Relaxed surfaces of NbSi2 (I4/mmm)

Miller indices refer to the conventional cell with roughly a = 3.3 Å, c = 8.2 Å. A slab's termination, or an adsorbate's site, needn't be the most stable one. Unless it was free, the lattice is the bulk crystal's, which may come from another functional.

A (110) slab (7 Nb and 14 Si atoms), relaxed in r2SCAN:
21
Lattice="4.6269 0 0 -2.3135 4.1056 0 0 0 28.6608" pbc="T T F"
Nb 0 0 7.368
Si 2.313 1.375 7.481
Si 0 2.731 7.481
Nb 2.313 0 9.707
Si 0 1.353 9.694
Si 2.313 2.753 9.694
Nb 0 0 12.008
Si 2.313 1.383 12.03
Si 0 2.723 12.03
Nb 2.313 0 14.33
Si 0 1.384 14.33
Si 2.313 2.722 14.33
Si 2.313 1.383 16.631
Si 0 2.723 16.631
Nb 0 0 16.653
Nb 2.313 0 18.954
Si 0 1.353 18.967
Si 2.313 2.753 18.967
Si 2.313 1.375 21.179
Si 0 2.731 21.179
Nb 0 0 21.293

A (101) slab (5 Nb and 10 Si atoms), relaxed in r2SCAN:
15
Lattice="3.2717 0 0 -1.6359 4.4195 0 0 0 28.9514" pbc="T T F"
Si 1.636 0.657 7.675
Nb 1.636 3.164 8.407
Si 0 1.341 9.395
Si 0 3.908 10.431
Nb 1.636 2.009 11.432
Si 0 0.115 12.456
Si 0 2.677 13.467
Nb 1.636 0.786 14.476
Si 1.636 3.315 15.484
Si 0 1.458 16.496
Nb 0 3.983 17.519
Si 1.636 2.084 18.52
Si 0 0.232 19.557
Nb 0 2.829 20.544
Si 1.636 0.916 21.276

A (103) slab (7 Nb and 14 Si atoms), relaxed in r2SCAN:
21
Lattice="3.2717 0 0 -1.6359 6.3984 0 0 0 27.401" pbc="T T F"
Nb 1.636 3.938 7.442
Si 0.001 1.853 7.487
Si -0.002 6.019 7.549
Nb 1.636 1.405 9.487
Si 0 3.559 9.507
Si 1.636 5.647 9.492
Si 0 1.027 11.621
Si 1.636 3.131 11.608
Nb 0 5.276 11.605
Si 1.636 0.619 13.685
Nb 0 2.759 13.701
Si 1.636 4.9 13.716
Nb 0 0.243 15.796
Si 1.635 2.388 15.793
Si 0 4.491 15.78
Si 0 1.959 17.894
Nb 1.636 4.113 17.914
Si 0 6.27 17.909
Si -0.001 3.666 19.914
Si 1.638 5.898 19.852
Nb 1.636 1.58 19.96

A (001) slab (4 Nb and 8 Si atoms), relaxed in r2SCAN:
12
Lattice="3.2717 0 0 0 3.2717 0 0 0 29.8666" pbc="T T F"
Si 0 0 7.718
Nb 1.636 1.636 8.8
Si 0 0 10.219
Si 1.636 1.636 11.516
Nb 0 0 12.884
Si 1.636 1.636 14.267
Si 0 0 15.599
Nb 1.636 1.636 16.983
Si 0 0 18.351
Si 1.636 1.636 19.648
Nb 0 0 21.066
Si 1.636 1.636 22.149

A (102) slab (10 Nb and 20 Si atoms), relaxed in r2SCAN:
30
Lattice="3.2717 0 0 0 10.4995 0 0 0 27.1263" pbc="T T F"
Si 0 4.207 7.601
Nb 1.636 2.158 7.855
Si 0 0.128 8.318
Si 1.636 8.53 8.839
Nb 0 6.424 9.057
Si 1.636 4.348 9.459
Si 0 2.271 9.946
Nb 1.636 0.168 10.364
Si 0 8.568 10.8
Si 1.636 6.5 11.216
Nb 0 4.401 11.631
Si 1.636 2.294 12.072
Si 0 0.222 12.516
Nb 1.636 8.608 12.93
Si 0 6.511 13.345
Si 1.636 4.446 13.782
Nb 0 2.348 14.197
Si 1.636 0.235 14.61
Si 0 8.663 15.054
Nb 1.636 6.555 15.496
Si 0 4.457 15.91
Si 1.636 2.388 16.326
Nb 0 0.289 16.762
Si 1.636 8.685 17.18
Si 0 6.608 17.668
Nb 1.636 4.532 18.069
Si 0 2.427 18.287
Si 1.636 0.328 18.809
Nb 0 8.798 19.271
Si 1.636 6.749 19.525

A (105) slab (10 Nb and 20 Si atoms), relaxed in r2SCAN:
30
Lattice="3.2717 0 0 -1.6359 9.1519 0 0 0 28.9972" pbc="T T F"
Si 0 1.54 7.613
Nb 1.636 3.447 7.962
Si -0.001 5.392 8.558
Si 1.637 7.425 9.035
Nb 1.636 0.397 9.304
Si 0 2.529 9.882
Si 1.636 4.544 10.354
Nb 0 6.625 10.872
Si 1.636 8.711 11.321
Si 1.637 1.59 11.768
Nb 0 3.68 12.309
Si 1.636 5.776 12.83
Si 0 7.827 13.288
Nb 0 0.762 13.735
Si 1.636 2.84 14.269
Si 0 4.907 14.728
Nb 1.636 6.985 15.263
Si 0 9.072 15.709
Si 0 1.971 16.167
Nb 1.636 4.067 16.688
Si -0.001 6.156 17.229
Si 1.636 8.188 17.677
Nb 1.636 1.122 18.126
Si 0 3.203 18.643
Si 1.636 5.218 19.115
Nb 0 7.349 19.693
Si -0.001 0.322 19.962
Si 1.637 2.355 20.439
Nb 0 4.3 21.035
Si 1.636 6.206 21.384
